Relaxed structures from a DFT study of these cases:
- an O vacancy near the interface of amorphous SiO2 on amorphous InGaZnO4
- an O vacancy with added N near the interface of amorphous SiO2 on amorphous InGaZnO4

They can include metastable forms and reference structures, such as a clean host or a free molecule. Learned potentials proposed many of the starting structures, and made any amorphous part.

A periodic cell (Ga20In20NO149Si35Zn20, charge +2, net moment 1 μB), relaxed in r2SCAN:
245
Lattice="11 0 0 0 11 0 0 0 26.3236" pbc="T T T"
Si 9.32 10.121 0.1
O 4.731 10.298 0.103
O 7.628 9.993 0.205
O 6.715 1.907 0.431
O 9.779 0.584 0.455
Zn 0.471 5.806 0.512
O 1.56 7.499 0.526
Zn 8.832 2.169 0.582
O 4.64 3.774 0.578
Ga 6.269 0.171 0.741
O 2.142 2.529 0.721
O 2.075 10.428 0.838
In 5.409 5.817 0.905
O 9.571 6.051 0.958
O 6.634 7.497 1.153
O 10.024 9.078 1.162
In 8.643 7.603 1.828
Zn 3.014 3.897 1.943
Ga 0.915 8.788 1.86
O 9.052 3.287 2.136
In 1.89 1.047 2.191
O 1.079 4.779 2.159
O 6.031 10.808 2.513
O 4.298 5.45 2.67
Zn 4.599 9.416 2.682
Ga 10.684 3.678 2.819
O 2.726 8.499 2.837
O 10.97 7.574 3.106
O 5.971 2.868 3.157
O 0.713 10.293 3.173
O 0.469 2.099 3.335
O 3.155 2.565 3.429
Zn 7.843 2.59 3.418
O 3.5 10.971 3.362
O 8.139 8.581 3.596
Zn 3.669 7.016 3.714
Ga 5.541 4.538 3.769
Zn 0.814 5.974 3.785
Zn 7.445 10.349 3.812
O 7.021 5.639 3.864
In 5.04 1.232 4.031
Ga 2.243 9.868 4.14
O 8.528 0.924 4.164
O 5.121 8.26 4.308
O 10.331 4.653 4.431
In 10.608 0.672 4.604
Zn 6.842 7.435 4.693
In 9.899 8.262 4.77
O 2.383 6.213 4.939
Ga 2.513 2.24 5.131
O 6.24 10.921 5.313
O 1.676 0.606 5.431
O 4.771 4.64 5.44
In 8.369 4.997 5.394
O 7.286 3.197 5.538
O 2.55 9.085 5.736
O 10.047 10.025 5.777
O 4.191 1.858 5.937
O 8.504 7.032 5.858
Zn 5.118 9.349 5.984
O 10.099 1.975 6.228
O 1.827 3.613 6.182
Zn 10.87 3.767 6.166
O 0.112 7.205 6.155
In 7.931 1.264 6.284
Ga 3.14 4.992 6.281
Ga 1.877 7.522 6.379
Ga 5.643 3.558 6.733
O 6.132 8.037 7.167
O 9.509 4.855 7.276
In 2.01 10.594 7.269
O 2.869 6.415 7.455
Ga 9.911 6.738 7.5
O 6.167 1.907 7.578
O 6.688 4.895 7.62
O 4.227 10.183 7.555
Ga 4.565 1.011 7.676
Zn 9.924 9.998 7.704
O 3.984 4.014 7.8
O 7.895 10.744 7.889
Ga 7.435 8.922 8.08
Zn 10.492 1.835 8.205
Zn 5.776 6.477 8.313
O 9.161 8.266 8.316
O 1.587 8.786 8.264
O 0.299 0.114 8.422
O 2.833 1.324 8.416
O 8.603 2.256 8.392
Ga 2.545 3.147 8.525
Ga 8.001 4.005 8.606
O 0.72 3.329 8.827
O 0.257 6.316 8.842
Ga 7.094 1.228 9.222
In 2.154 7.098 9.326
O 5.168 0.659 9.645
Ga 10.826 4.736 9.622
O 4.263 7.403 9.582
In 4.719 9.562 9.616
O 6.762 8.983 9.828
O 6.798 3.154 9.929
O 9.014 4.869 9.918
Zn 0.96 9.694 9.96
O 6.544 6.167 10.289
O 3.286 3.205 10.365
Zn 5.159 3.68 10.717
O 2.925 10.083 10.733
O 7.815 0.596 10.83
In 3.256 1.107 10.809
O 10.383 10.278 10.871
In 8.411 9.547 11.038
Ga 5.179 6.978 11.141
O 1.484 8 11.145
Ga 8.081 5.797 11.236
O 0.565 4.977 11.322
O 9.838 2.532 11.394
Ga 10.607 0.9 11.74
In 7.809 2.52 11.74
Zn 1.977 3.7 11.681
O 9.04 7.294 11.723
O 1.34 1.668 11.831
O 4.454 5.332 11.847
O 4.853 8.481 12.105
O 5.728 2.459 12.281
In 0.233 6.893 12.375
O 7.709 4.537 12.547
Zn 10.432 3.89 12.642
In 2.758 8.922 12.749
O 3.608 1.096 12.953
O 7.694 9.425 13.017
N 4.566 5.201 13.216
O 9.95 0.104 13.362
O 2.243 6.782 13.41
O 5.952 0.081 13.542
Si 5.106 1.465 13.467
O 2.28 4.044 13.555
Ga 5.823 9.158 13.598
O 10.261 5.537 13.67
Zn 8.627 7.836 13.653
O 10.542 8.431 13.681
O 1.409 10.317 13.725
Zn 7.923 0.186 13.886
In 1.825 1.715 14.001
O 8.171 2.129 14.042
Si 2.959 5.455 14.016
O 10.841 2.642 14.096
In 6.306 3.982 14.123
Si 10.866 9.953 14.113
O 6.576 7.591 14.36
O 4.08 9.193 14.502
O 5.194 2.376 14.766
Si 9.48 2.547 14.973
Si 9.797 5.467 15.222
O 8.677 6.669 15.408
O 9.092 4.04 15.497
O 3.365 5.586 15.559
O 6.447 5.222 15.67
Si 7.005 6.694 15.654
O 10.383 10.078 15.668
O 2.114 1.944 15.95
Si 4.052 9.645 16.09
O 9.722 1.568 16.222
O 0.076 5.662 16.154
O 5.397 10.536 16.232
O 7.896 10.784 16.381
O 2.737 10.466 16.501
Si 9.503 0.02 16.646
O 6.65 7.421 17.039
O 4.381 3.676 17.068
Si 3.579 5.057 17.087
O 4.215 8.406 17.091
Si 6.508 0.149 17.22
Si 2.457 0.949 17.151
O 6.294 1.742 17.397
O 2.085 4.903 17.71
Si 0.579 5.494 17.682
Si 5.262 7.467 17.895
O 3.776 1.357 18.017
Si 4.947 2.475 17.971
O 4.481 6.062 17.983
O 1.233 0.889 18.198
O 9.885 10.755 18.174
O 0.563 6.994 18.288
O 10.552 4.541 18.49
O 6.492 10.465 18.681
Si 10.891 0.698 19.054
O 10.056 2.064 19.272
O 5.74 8.043 19.334
O 5.336 3.054 19.434
O 2.6 8.094 19.599
Si 1.15 7.38 19.733
Si 10.316 3.571 19.77
Si 5.876 9.579 19.89
O 4.346 9.954 20.287
O 3.109 3.997 20.424
O 0.246 0.029 20.464
O 0.164 8.399 20.504
O 1.329 6.018 20.571
O 0.641 3.508 20.679
Si 4.687 3.837 20.681
O 9.088 4.112 20.697
O 5.252 5.349 20.866
Si 3.334 8.829 20.853
Si 1.765 4.563 21.094
O 6.724 9.769 21.24
Si 0.608 9.727 21.337
O 4.055 7.668 21.742
O 2.186 9.6 21.69
O 4.931 3.008 22.044
Si 5.011 6.404 22.071
Si 8.805 3.966 22.284
O 6.479 6.955 22.422
O 7.513 3.047 22.543
O 1.92 4.704 22.69
O 10.837 9.814 22.732
Si 6.752 10.369 22.767
O 6.064 0.83 22.855
O 8.896 8.044 22.856
Si 6.088 2.426 23.003
O 10.147 3.409 22.989
O 8.541 5.41 23.044
O 8.334 10.615 23.074
Si 7.849 6.887 23.23
O 4.367 5.572 23.336
Si 9.431 9.486 23.406
O 6.09 9.377 23.838
Si 2.919 5.057 23.895
O 5.757 2.865 24.534
Si 10.565 3.423 24.557
O 2.352 6.338 24.736
O 0.734 2.338 24.808
O 2.969 3.695 24.791
O 7.57 6.931 24.842
O 9.68 9.454 24.995
O 10.905 4.915 25.148
O 2.822 9.093 25.085
O 2.982 0.919 25.154
O 9.126 3.164 25.306
Si 2.237 2.371 25.424
In 8.707 5.26 25.61
In 6.185 8.467 25.631
Si 2.753 7.577 25.704
Si 3.136 10.472 25.915
Si 5.94 3.218 26.097
O 4.309 7.291 26.177
O 6.878 4.553 26.313

A periodic cell (Ga20In20NO149Si35Zn20, charge +2, net moment 1 μB), relaxed in r2SCAN:
245
Lattice="11 0 0 0 11 0 0 0 26.3236" pbc="T T T"
O 6.88 4.563 0.017
O 7.67 10.001 0.137
Si 9.369 10.117 0.069
O 4.745 10.303 0.133
O 9.828 0.567 0.486
O 6.779 1.917 0.549
Zn 0.487 5.8 0.54
O 1.563 7.492 0.516
Zn 8.892 2.15 0.625
Ga 6.315 0.162 0.732
O 2.141 2.531 0.74
O 4.665 3.758 0.664
O 2.073 10.432 0.826
In 5.421 5.827 0.958
O 9.593 6.035 1.004
O 6.686 7.485 1.141
O 10.04 9.042 1.114
In 8.679 7.594 1.883
Ga 0.914 8.771 1.857
Zn 3.013 3.906 1.978
O 9.09 3.318 2.143
In 1.873 1.04 2.186
O 1.102 4.788 2.186
O 6.049 10.82 2.495
Zn 4.588 9.436 2.611
O 4.293 5.466 2.699
Ga 10.721 3.683 2.848
O 2.686 8.5 2.807
O 10.945 7.551 3.088
O 5.992 2.909 3.19
O 0.689 10.283 3.167
O 3.493 10.975 3.317
O 0.478 2.091 3.357
O 3.152 2.563 3.435
Zn 7.848 2.579 3.359
O 8.158 8.591 3.629
Zn 3.658 7.054 3.724
Ga 5.545 4.573 3.797
Zn 0.82 5.987 3.843
Zn 7.447 10.351 3.792
O 6.999 5.707 3.877
In 5.019 1.26 3.993
O 8.537 0.942 4.13
Ga 2.239 9.874 4.113
O 5.115 8.307 4.2
O 10.37 4.628 4.468
In 10.605 0.666 4.621
Zn 6.831 7.495 4.786
In 9.947 8.261 4.783
O 2.401 6.209 4.946
Ga 2.492 2.224 5.133
In 8.413 5.023 5.309
O 6.241 10.971 5.262
O 1.665 0.58 5.425
O 4.759 4.615 5.46
O 7.3 3.27 5.594
O 2.644 9.079 5.677
O 10.037 10.022 5.78
O 4.17 1.846 5.902
O 8.597 7.019 5.853
Zn 5.035 9.434 5.87
O 0.198 7.149 6.125
In 7.899 1.272 6.228
O 1.812 3.612 6.178
O 10.047 1.95 6.258
Zn 10.846 3.742 6.264
Ga 3.121 4.965 6.251
Ga 1.95 7.564 6.453
Ga 5.68 3.6 6.748
O 6.201 8.063 6.821
O 9.41 4.834 7.267
In 2.075 10.547 7.258
O 3.189 6.465 7.371
O 6.179 1.909 7.514
Ga 9.981 6.692 7.477
O 4.261 10.203 7.52
Ga 4.568 1.027 7.625
O 6.516 5.04 7.698
Zn 9.949 9.982 7.712
O 7.908 10.742 7.832
O 3.962 3.948 7.876
Zn 5.276 6.66 7.908
Ga 7.466 8.864 7.878
O 1.637 8.645 8.124
Zn 10.443 1.779 8.227
O 9.191 8.232 8.254
O 0.355 0.077 8.388
O 2.833 1.319 8.361
O 8.574 2.292 8.511
Ga 7.959 4.102 8.533
Ga 2.453 3.126 8.608
O 0.342 6.161 8.747
O 0.614 3.317 8.769
Ga 7.096 1.147 9.151
In 2.27 6.96 9.336
O 4.409 7.612 9.439
O 5.242 0.65 9.595
O 6.838 8.882 9.614
Ga 10.809 4.708 9.727
In 4.833 9.595 9.697
O 6.596 3.281 9.767
Zn 4.902 4.213 9.872
O 8.928 4.936 9.932
Zn 0.936 9.592 9.865
O 3.197 3.112 10.391
O 3.481 5.565 10.445
O 2.899 10.07 10.618
O 10.214 10.162 10.586
In 3.152 1.101 10.652
O 7.808 0.629 10.892
O 1.318 7.987 10.938
In 8.412 9.259 10.853
O 6.152 5.824 11.057
Ga 4.674 6.865 11.247
O 9.808 2.529 11.318
Ga 7.943 5.798 11.316
Ga 10.393 0.797 11.396
In 7.747 2.721 11.366
O 0.594 4.928 11.415
O 1.185 1.204 11.531
O 8.975 7.259 11.713
Zn 2.552 4.476 11.809
O 4.876 8.65 11.944
In 0.3 6.9 12.385
O 5.941 2.625 12.566
Zn 10.347 3.9 12.619
O 8.141 4.428 12.596
In 2.807 9.196 12.638
O 3.648 1 12.796
O 3.365 6.326 12.822
O 7.623 9.462 12.789
O 9.931 0.123 13.165
Zn 7.915 0.352 13.178
N 2.381 7.152 13.206
Si 5.061 1.52 13.393
In 1.577 1.507 13.536
O 2.54 3.436 13.526
Ga 5.835 9.237 13.469
O 5.983 0.221 13.623
Zn 8.579 7.923 13.601
O 10.481 8.476 13.594
O 10.368 5.562 13.747
O 1.344 10.395 13.812
Si 10.767 9.997 14.025
O 10.85 2.628 14.109
O 8.17 2.036 14.242
In 6.881 3.749 14.179
O 6.664 7.744 14.346
O 4.195 9.382 14.474
O 4.769 2.552 14.713
Si 3.323 3.362 14.941
Si 9.534 2.491 15.039
Si 9.805 5.465 15.241
O 6.279 5.252 15.303
O 8.621 6.593 15.422
O 9.062 4.014 15.468
Si 6.947 6.681 15.538
O 3.418 4.816 15.612
O 10.253 10.104 15.557
O 2.463 2.253 15.84
Si 4.161 9.862 16.026
O 9.832 1.575 16.317
O 0.023 5.579 16.26
O 2.833 10.746 16.349
O 5.478 10.764 16.279
Si 9.569 0.012 16.696
O 7.979 10.776 16.717
O 6.524 7.28 16.966
Si 2.623 1.164 17.103
O 4.244 8.66 17.081
Si 3.566 4.981 17.238
Si 6.573 0.227 17.36
O 6.43 1.841 17.543
O 4.616 3.807 17.542
O 2.056 4.796 17.804
Si 0.551 5.418 17.769
Si 5.181 7.578 17.826
O 4.228 6.283 17.871
O 1.304 1.226 17.998
O 3.885 1.435 18.068
O 10.214 10.682 18.125
Si 5.115 2.476 18.26
O 0.57 6.928 18.342
O 10.537 4.462 18.582
O 6.357 10.579 18.816
Si 0.117 0.719 18.986
O 5.712 8.089 19.272
O 10.149 1.956 19.365
O 2.593 8.065 19.666
O 5.445 2.835 19.789
Si 1.143 7.348 19.783
Si 10.338 3.48 19.858
Si 5.809 9.58 19.954
O 0.699 10.987 20.286
O 3.152 3.977 20.448
O 4.29 9.913 20.414
O 0.15 8.394 20.512
O 1.328 5.99 20.628
O 9.065 3.972 20.738
O 0.673 3.478 20.759
Si 4.694 3.77 20.872
O 5.31 5.269 20.97
Si 3.319 8.745 20.957
Si 1.803 4.542 21.139
Si 0.662 9.726 21.302
O 6.691 9.718 21.288
O 4.09 7.577 21.775
O 2.161 9.428 21.854
Si 5.084 6.363 22.149
O 4.814 3.022 22.289
Si 8.777 3.918 22.332
O 6.543 6.962 22.437
O 10.715 10.025 22.547
O 7.443 3.062 22.627
O 2.018 4.688 22.721
Si 6.682 10.339 22.808
O 6.005 0.808 22.859
O 8.958 8.066 22.856
O 10.12 3.355 23.029
O 8.59 5.408 23.009
Si 6.047 2.389 23.122
Si 7.928 6.887 23.231
O 8.246 10.605 23.154
O 4.458 5.567 23.441
Si 9.433 9.544 23.373
Si 2.985 5.053 23.949
O 5.993 9.35 23.862
Si 10.575 3.419 24.588
O 5.773 2.75 24.672
O 2.387 6.345 24.739
O 0.763 2.35 24.813
O 7.649 6.933 24.84
O 3.01 3.701 24.852
O 9.798 9.532 24.941
O 2.851 9.092 25.095
O 3.006 0.924 25.165
O 10.914 4.919 25.157
Si 2.26 2.372 25.45
O 9.145 3.162 25.354
In 6.216 8.439 25.642
In 8.722 5.254 25.669
Si 2.773 7.58 25.721
Si 3.154 10.475 25.926
Si 5.97 3.201 26.205
O 4.323 7.292 26.216

A periodic cell (Ga20In20NO149Si35Zn20, charge +3, net moment 2 μB), relaxed in r2SCAN:
245
Lattice="11 0 0 0 11 0 0 0 26.3236" pbc="T T T"
O 6.904 4.547 0.037
Si 9.326 10.098 0.084
O 4.696 10.293 0.114
O 7.635 10.011 0.205
O 9.837 0.554 0.408
O 6.72 1.915 0.439
Zn 8.864 2.118 0.426
Zn 0.497 5.813 0.419
O 4.634 3.794 0.544
O 1.57 7.503 0.53
O 2.088 2.516 0.634
Ga 6.249 0.172 0.688
O 2.047 10.402 0.789
In 5.438 5.823 0.92
O 9.612 6.043 0.952
O 6.684 7.484 1.142
O 10.02 9.071 1.162
Zn 3.006 3.899 1.82
Ga 0.891 8.813 1.83
In 8.681 7.581 1.85
O 9.106 3.279 1.96
In 1.829 1.047 2.095
O 1.085 4.782 2.083
O 5.986 10.862 2.469
Zn 4.519 9.479 2.597
Ga 10.679 3.696 2.738
O 4.276 5.473 2.651
O 2.64 8.537 2.851
Zn 7.806 2.602 3.126
O 5.965 2.963 3.139
O 10.916 7.606 3.119
O 0.649 10.354 3.099
O 0.506 2.164 3.349
O 3.148 2.563 3.266
O 3.447 10.987 3.34
Zn 3.636 7.051 3.617
O 8.118 8.631 3.577
Zn 0.762 5.973 3.655
Zn 7.445 10.417 3.717
Ga 5.501 4.601 3.797
O 6.982 5.705 3.809
In 4.979 1.309 3.914
O 8.483 1.037 4.037
Ga 2.155 9.941 4.129
O 5.067 8.322 4.225
O 10.254 4.683 4.337
In 10.526 0.71 4.526
Zn 6.8 7.498 4.622
O 2.333 6.182 4.834
In 9.865 8.292 4.791
Ga 2.361 2.287 4.922
O 6.25 0.062 5.216
O 1.595 0.637 5.335
In 8.334 5.038 5.308
O 4.731 4.783 5.475
O 7.172 3.325 5.609
O 2.169 9.117 5.736
O 9.896 10.097 5.724
O 4.078 2.007 5.751
O 8.455 7.062 5.843
Zn 5.195 9.478 5.829
O 1.68 3.675 5.932
Zn 10.76 3.783 6.111
In 7.835 1.36 6.19
O 10.008 1.996 6.168
Ga 3.026 4.913 6.233
O 0.066 7.267 6.245
Ga 1.859 7.415 6.163
Ga 5.584 3.636 6.741
O 5.991 8.075 7.046
O 4.099 10.29 7.208
In 1.76 10.649 7.204
O 9.402 4.874 7.25
Ga 4.37 1.096 7.395
O 2.946 6.498 7.366
O 5.99 1.925 7.52
Ga 9.819 6.733 7.508
Zn 9.665 10.063 7.649
O 3.788 4.009 7.771
O 6.466 4.981 7.754
O 7.667 10.651 7.846
Zn 5.18 6.486 7.868
Ga 7.284 8.802 8.091
Zn 10.368 1.852 8.173
O 2.723 1.307 8.268
O 8.445 2.24 8.272
O 9.06 8.261 8.321
O 0.091 0.08 8.37
Ga 7.869 4.016 8.588
O 2.049 9.075 8.641
Ga 2.498 3.068 8.692
O 0.65 3.321 8.806
O 0.244 6.313 8.832
Ga 6.903 1.12 9.076
In 4.132 9.615 9.25
In 2.127 7.092 9.314
O 5.05 0.496 9.55
O 4.306 7.459 9.488
Ga 10.784 4.73 9.64
O 6.703 3.102 9.878
O 8.954 4.815 9.905
O 6.766 8.704 9.908
Zn 1.08 9.745 10.22
O 3.313 3.16 10.435
O 7.737 0.489 10.619
Zn 5.223 3.963 10.737
O 6.381 5.833 10.795
Ga 5.638 7.479 10.821
In 8.474 9.536 10.929
O 2.945 10.174 10.999
O 10.446 10.269 10.979
In 3.609 1.136 11.094
O 1.554 7.896 11.197
O 0.486 4.895 11.36
Ga 8.104 5.64 11.369
O 9.798 2.362 11.459
In 7.734 2.344 11.576
Zn 1.915 3.638 11.753
O 4.094 5.378 11.831
O 9.047 7.162 11.779
Ga 10.728 0.859 11.904
O 1.431 1.656 11.987
O 5.65 2.277 12.144
O 4.929 8.42 12.211
In 0.236 6.833 12.432
O 7.988 4.241 12.62
Zn 10.214 3.832 12.665
In 2.851 8.835 12.846
O 7.73 9.476 12.857
N 4.35 5.514 13.045
O 3.683 1.094 13.244
O 10.056 0.074 13.516
Si 5.22 1.513 13.56
O 2.293 4.03 13.641
O 2.117 6.786 13.608
Zn 8.637 7.912 13.634
Ga 5.885 9.221 13.614
O 6.076 0.131 13.681
O 10.263 5.479 13.736
O 10.524 8.383 13.725
O 1.479 10.179 13.812
Zn 8.048 0.099 13.951
In 1.895 1.801 14.138
Si 2.871 5.456 14.145
O 10.907 2.673 14.161
Si 10.949 9.865 14.22
O 8.29 2.017 14.275
In 6.991 3.768 14.515
O 6.875 7.958 14.626
O 4.179 9.192 14.564
O 5.417 2.535 14.753
Si 9.639 2.459 15.117
O 6.354 5.448 15.327
Si 9.87 5.429 15.295
O 9.107 3.979 15.58
O 3.408 5.567 15.634
O 8.764 6.589 15.573
Si 7.115 6.779 15.723
O 10.458 9.969 15.776
O 2.158 1.931 16.095
Si 4.16 9.638 16.149
O 0.201 5.543 16.157
O 9.944 1.495 16.349
O 5.48 10.568 16.296
O 8.004 10.794 16.468
O 2.84 10.44 16.589
Si 9.617 10.946 16.753
O 4.496 3.669 17.107
O 4.367 8.379 17.117
Si 3.643 5.024 17.156
O 6.75 7.246 17.205
Si 6.601 0.151 17.285
Si 2.539 0.907 17.262
O 6.39 1.753 17.448
Si 0.661 5.453 17.709
O 2.154 4.834 17.776
Si 5.031 2.467 18.035
Si 5.334 7.418 17.985
O 3.87 1.347 18.093
O 4.503 6.042 18.072
O 1.34 0.807 18.33
O 0.638 6.975 18.257
O 9.98 10.684 18.282
O 10.586 4.527 18.478
O 6.561 10.459 18.738
Si 10.963 0.671 19.142
O 10.123 2.046 19.271
O 5.789 8.032 19.412
O 5.408 3.057 19.491
O 2.645 8.124 19.582
Si 1.198 7.401 19.707
Si 10.351 3.559 19.759
Si 5.926 9.576 19.941
O 4.395 9.959 20.322
O 3.147 4.013 20.435
O 0.209 8.425 20.471
O 0.26 0.061 20.59
O 9.088 4.098 20.634
O 1.373 6.041 20.55
O 0.673 3.533 20.671
Si 4.718 3.836 20.718
O 5.302 5.338 20.909
Si 3.367 8.833 20.859
Si 1.796 4.588 21.085
O 6.772 9.771 21.287
Si 0.645 9.711 21.375
O 4.052 7.649 21.745
O 2.225 9.592 21.71
O 4.917 2.994 22.079
Si 5.025 6.408 22.091
Si 8.797 3.967 22.219
O 7.511 3.045 22.488
O 6.471 6.996 22.453
O 1.93 4.744 22.683
O 8.902 8.033 22.832
O 10.888 9.736 22.781
Si 6.798 10.379 22.805
O 6.1 0.832 22.891
O 10.152 3.417 22.904
Si 6.108 2.429 23.004
O 8.534 5.405 22.973
O 8.384 10.614 23.108
Si 7.864 6.873 23.209
O 4.384 5.577 23.359
Si 9.456 9.45 23.413
Si 2.939 5.037 23.892
O 6.118 9.405 23.883
O 5.808 2.89 24.534
Si 10.558 3.423 24.468
O 0.716 2.325 24.712
O 2.986 3.641 24.733
O 2.376 6.276 24.804
O 7.605 6.897 24.828
O 9.668 9.376 25.007
O 2.956 0.88 25.098
O 10.892 4.903 25.095
O 2.831 9.055 25.055
O 9.104 3.162 25.197
Si 2.212 2.337 25.341
In 8.721 5.242 25.618
In 6.237 8.432 25.626
Si 2.774 7.558 25.716
Si 3.118 10.445 25.872
Si 5.953 3.232 26.096
O 4.33 7.303 26.209

A periodic cell (Ga20In20NO149Si35Zn20, charge +4, net moment 1 μB), relaxed in r2SCAN:
245
Lattice="11 0 0 0 11 0 0 0 26.3236" pbc="T T T"
O 6.905 4.569 -0.001
O 7.686 10.014 0.138
Si 9.386 10.129 0.058
O 4.729 10.302 0.197
O 9.855 0.566 0.513
O 6.8 1.933 0.539
Zn 0.512 5.816 0.489
O 1.593 7.498 0.509
Zn 8.921 2.155 0.566
Ga 6.331 0.177 0.713
O 2.147 2.533 0.729
O 4.691 3.771 0.654
O 2.056 10.418 0.815
In 5.453 5.84 0.926
O 9.622 6.035 1
O 6.712 7.501 1.142
O 10.064 9.045 1.096
Ga 0.933 8.812 1.809
Zn 3.057 3.917 1.925
In 8.707 7.603 1.872
O 9.179 3.288 2.118
In 1.883 1.047 2.161
O 1.152 4.811 2.158
Zn 4.577 9.49 2.525
O 6.068 10.87 2.489
O 4.337 5.498 2.691
Ga 10.785 3.704 2.831
O 2.693 8.529 2.796
O 10.972 7.601 3.098
O 6.06 2.951 3.222
O 0.708 10.332 3.154
O 3.492 0.004 3.324
Zn 7.899 2.568 3.284
O 0.598 2.161 3.441
O 3.231 2.62 3.419
O 8.194 8.609 3.639
Zn 0.876 6.034 3.749
Zn 3.683 7.088 3.676
Ga 5.585 4.619 3.785
Zn 7.463 10.368 3.763
O 7.049 5.74 3.876
In 5.039 1.297 3.952
O 8.574 0.951 4.127
Ga 2.248 9.874 4.105
O 5.122 8.361 4.16
O 10.421 4.675 4.449
In 10.641 0.672 4.591
Zn 6.836 7.526 4.731
In 9.976 8.266 4.804
O 2.413 6.258 4.931
Ga 2.491 2.252 5.069
O 6.26 0.018 5.241
In 8.466 5.062 5.293
O 1.703 0.614 5.431
O 4.819 4.72 5.478
O 7.355 3.323 5.643
O 2.541 9.083 5.704
Zn 5.079 9.477 5.799
O 10.147 10.027 5.801
O 4.192 1.945 5.874
O 8.604 7.051 5.902
In 7.937 1.304 6.202
O 10.123 1.978 6.215
Zn 10.89 3.77 6.197
Ga 3.137 5.017 6.167
O 0.196 7.167 6.217
O 1.89 3.613 6.262
Ga 1.942 7.557 6.507
Ga 5.716 3.612 6.713
O 6.154 8.055 6.805
In 2.008 10.56 7.236
O 9.49 4.858 7.29
O 3.096 6.392 7.436
O 4.23 10.241 7.423
Ga 4.541 1.071 7.541
O 6.181 1.901 7.478
Ga 9.953 6.733 7.524
O 6.556 5.006 7.749
Zn 9.881 10.017 7.708
Zn 5.286 6.579 7.818
O 7.88 10.703 7.786
O 4.084 3.975 7.939
Ga 7.434 8.831 7.861
Zn 10.493 1.794 8.169
O 2.815 1.356 8.334
O 9.153 8.254 8.318
O 1.716 8.66 8.256
O 0.325 0.062 8.432
O 8.607 2.249 8.377
Ga 2.474 3.18 8.451
Ga 8.024 4.045 8.473
O 0.648 3.339 8.756
O 0.286 6.302 8.947
Ga 7.069 1.177 9.078
O 4.403 7.543 9.362
O 5.179 0.665 9.545
In 2.258 6.975 9.471
In 4.747 9.603 9.456
O 6.734 8.847 9.598
Ga 10.797 4.691 9.675
O 6.71 3.133 9.771
Zn 5.032 4.059 9.812
O 8.937 4.874 9.905
Zn 0.955 9.616 9.878
O 3.235 3.241 10.329
In 3.186 1.167 10.584
O 2.933 10.098 10.55
O 7.796 0.543 10.731
O 10.245 10.052 10.693
In 8.296 9.4 10.802
O 6.111 5.66 10.883
O 3.254 5.931 11.08
Ga 4.82 6.905 11.081
Ga 7.904 5.673 11.246
O 9.813 2.442 11.325
O 1.424 8.076 11.281
Ga 10.435 0.731 11.414
In 7.763 2.548 11.43
O 0.516 4.923 11.399
O 1.226 1.18 11.534
O 8.835 7.214 11.674
Zn 2.434 4.346 11.774
O 4.763 8.49 12.049
In 10.947 6.913 12.129
In 2.776 9.254 12.541
O 5.947 2.556 12.558
Zn 10.315 3.862 12.607
O 8.119 4.361 12.566
O 3.646 0.964 12.754
O 7.564 9.445 12.786
O 9.914 0.082 13.195
Si 5.047 1.476 13.389
Zn 7.925 0.219 13.502
O 2.543 3.413 13.505
Ga 5.769 9.201 13.494
In 1.586 1.464 13.56
Zn 8.495 7.9 13.593
O 10.424 8.415 13.589
O 5.95 0.17 13.661
O 10.383 5.574 13.701
O 1.328 10.318 13.772
Si 10.747 9.935 14.023
O 10.857 2.606 14.086
O 8.176 2.009 14.247
In 6.874 3.704 14.184
N 1.975 7.305 14.178
O 6.592 7.733 14.361
O 4.087 9.351 14.437
O 4.761 2.524 14.691
Si 3.316 3.327 14.934
Si 9.553 2.477 15.034
O 6.228 5.231 15.241
Si 9.794 5.467 15.194
O 8.578 6.569 15.344
O 2.084 7.375 15.304
O 9.062 4.006 15.414
Si 6.907 6.646 15.53
O 3.383 4.799 15.576
O 10.269 10.056 15.564
O 2.449 2.181 15.786
Si 4.108 9.801 16.018
O 10.987 5.594 16.234
O 9.848 1.542 16.291
O 2.785 10.684 16.348
O 5.444 10.676 16.253
O 7.955 10.772 16.599
Si 9.555 10.984 16.684
O 6.515 7.211 16.971
O 4.219 8.556 17.015
Si 2.585 1.111 17.096
Si 3.532 4.934 17.223
Si 6.553 0.173 17.316
O 6.381 1.784 17.492
O 4.55 3.718 17.451
O 2.014 4.766 17.754
Si 0.518 5.415 17.752
Si 5.164 7.519 17.828
O 4.228 6.21 17.871
O 1.249 1.197 17.953
O 3.85 1.373 18.054
O 10.148 10.674 18.131
Si 5.078 2.426 18.231
O 0.574 6.927 18.311
O 10.499 4.46 18.55
O 6.401 10.516 18.768
Si 0.075 0.714 18.98
O 10.121 1.963 19.34
O 5.695 8.061 19.252
O 2.597 8.052 19.633
O 5.426 2.844 19.734
Si 10.323 3.485 19.841
Si 1.143 7.345 19.762
Si 5.815 9.556 19.933
O 0.68 10.988 20.265
O 3.153 3.988 20.421
O 4.292 9.91 20.353
O 0.153 8.396 20.484
O 1.317 5.983 20.599
O 0.674 3.475 20.713
O 9.061 3.989 20.725
Si 4.697 3.778 20.843
O 5.32 5.274 20.938
Si 3.324 8.745 20.921
Si 1.799 4.538 21.117
Si 0.664 9.725 21.282
O 6.679 9.704 21.274
O 4.104 7.586 21.742
O 2.17 9.434 21.814
Si 5.09 6.365 22.123
O 4.829 3.024 22.254
Si 8.784 3.923 22.321
O 6.547 6.962 22.43
O 10.728 10.02 22.534
O 7.455 3.061 22.616
O 2.013 4.681 22.701
O 6.008 0.812 22.832
O 8.966 8.068 22.846
Si 6.684 10.342 22.791
O 10.14 3.363 22.999
O 8.597 5.407 23.013
Si 6.056 2.392 23.098
O 8.25 10.605 23.124
Si 7.936 6.889 23.218
O 4.455 5.566 23.408
Si 9.439 9.549 23.355
Si 2.989 5.047 23.924
O 5.994 9.375 23.868
Si 10.592 3.425 24.556
O 5.779 2.75 24.652
O 2.403 6.336 24.735
O 0.77 2.348 24.8
O 3.02 3.698 24.836
O 7.663 6.941 24.831
O 9.801 9.554 24.926
O 10.931 4.924 25.133
O 2.872 9.092 25.084
O 3.016 0.919 25.171
O 9.156 3.175 25.317
Si 2.267 2.371 25.431
In 8.749 5.269 25.646
In 6.253 8.439 25.624
Si 2.798 7.577 25.702
Si 3.155 10.468 25.921
Si 5.991 3.211 26.178
O 4.35 7.3 26.2
